Relaxed surfaces of ScVO4 (I41/a)

Miller indices refer to the conventional cell with roughly a = 4.8 Å, c = 10.7 Å. A slab's termination, or an adsorbate's site, needn't be the most stable one. Unless it was free, the lattice is the bulk crystal's, which may come from another functional.

A (001) slab (16 O, 4 Sc and 4 V atoms), relaxed in r2SCAN:
24
Lattice="4.8514 0 0 0 4.8514 0 0 0 24.6097" pbc="T T F"
O 3.704 2.716 7.424
O 1.147 4.561 7.424
V 0 3.639 8.261
Sc 2.426 1.213 8.457
O 3.971 0.04 9.144
O 0.881 2.385 9.144
O 1.588 0.072 10.126
O 3.263 2.354 10.126
Sc 0 1.213 10.949
V 2.426 3.639 10.949
O 1.17 2.86 11.825
O 3.681 4.417 11.825
O 1.17 0.434 12.785
O 3.681 1.991 12.785
V 2.426 1.213 13.661
Sc 0 3.639 13.661
O 1.588 2.498 14.484
O 3.263 4.779 14.484
O 3.971 2.466 15.466
O 0.881 4.811 15.466
Sc 2.426 3.639 16.153
V 0 1.213 16.348
O 3.704 0.291 17.185
O 1.147 2.135 17.185

A (001) slab with H2O added as an adsorbate (2 H, 33 O, 8 Sc and 8 V atoms), relaxed in r2SCAN with the first 24 atoms held:
51
Lattice="4.8514 4.8514 0 -4.8514 4.8514 0 0 0 24.6097" pbc="T T F"
O -1.147 2.716 6.174
O -3.704 4.561 6.174
O 1.147 4.561 6.174
O -1.147 7.568 6.174
V 0 3.639 7.011
V 0 8.49 7.011
Sc -2.426 6.064 7.207
Sc 2.426 6.064 7.207
O 0.881 2.385 7.894
O -0.881 4.892 7.894
O 3.971 4.892 7.894
O 0.881 7.237 7.894
O -1.588 2.354 8.876
O -3.263 4.923 8.876
O 1.588 4.923 8.876
O -1.588 7.205 8.876
Sc 0 1.213 9.699
V -2.426 3.639 9.699
V 2.426 3.639 9.699
Sc 0 6.064 9.699
O 1.17 2.86 10.575
O -1.17 4.417 10.575
O 3.681 4.417 10.575
O 1.17 7.712 10.575
O -1.172 1.988 11.535
O -3.683 5.287 11.513
O 1.175 5.279 11.517
O -1.166 6.851 11.553
Sc 0.003 3.644 12.409
V -2.436 6.066 12.404
V 2.424 6.051 12.406
Sc 0.004 8.5 12.407
O 1.59 2.483 13.25
O -1.584 4.797 13.236
O 1.583 7.331 13.233
O 3.267 4.789 13.254
O -3.966 4.764 14.144
O -0.859 2.507 14.199
O 0.875 4.83 14.167
O -0.888 7.322 14.299
Sc -2.421 3.629 14.869
V 0.033 1.203 15.013
Sc 2.392 3.667 14.989
V 0.008 6.058 15.099
O 1.193 2.018 15.902
O 3.785 5.183 15.918
O -1.09 5.086 15.961
O 1.194 6.95 15.953
O 1.654 4.325 16.995
H 1.769 5.284 17.093
H 0.728 4.122 17.181

A (001) slab with NH3 added as an adsorbate (3 H, 1 N, 32 O, 8 Sc and 8 V atoms), relaxed in r2SCAN with the first 24 atoms held:
52
Lattice="4.8514 4.8514 0 -4.8514 4.8514 0 0 0 24.6097" pbc="T T F"
O -1.147 2.716 6.174
O -3.704 4.561 6.174
O 1.147 4.561 6.174
O -1.147 7.568 6.174
V 0 3.639 7.011
V 0 8.49 7.011
Sc -2.426 6.064 7.207
Sc 2.426 6.064 7.207
O 0.881 2.385 7.894
O -0.881 4.892 7.894
O 3.971 4.892 7.894
O 0.881 7.237 7.894
O -1.588 2.354 8.876
O -3.263 4.923 8.876
O 1.588 4.923 8.876
O -1.588 7.205 8.876
Sc 0 1.213 9.699
V -2.426 3.639 9.699
V 2.426 3.639 9.699
Sc 0 6.064 9.699
O 1.17 2.86 10.575
O -1.17 4.417 10.575
O 3.681 4.417 10.575
O 1.17 7.712 10.575
O -1.166 1.991 11.539
O -3.68 5.287 11.507
O 1.169 5.277 11.519
O -1.172 6.849 11.549
Sc 0 3.643 12.41
V -2.44 6.066 12.405
V 2.423 6.052 12.4
Sc -0.001 8.497 12.406
O 1.577 2.483 13.246
O -1.585 4.791 13.232
O 1.586 7.327 13.233
O 3.262 4.799 13.258
O -3.974 4.755 14.116
O -0.86 2.503 14.24
O 0.869 4.83 14.186
O -0.897 7.323 14.272
Sc -2.424 3.637 14.865
V 0.025 1.17 15.019
Sc 2.376 3.66 14.982
V 0.004 6.076 15.095
O 1.215 1.938 15.903
O 3.807 5.121 15.936
O 1.175 6.984 15.945
O -1.098 5.12 15.968
N 1.625 4.239 17.109
H 0.628 4.097 17.229
H 1.844 5.21 17.305
H 2.105 3.652 17.782
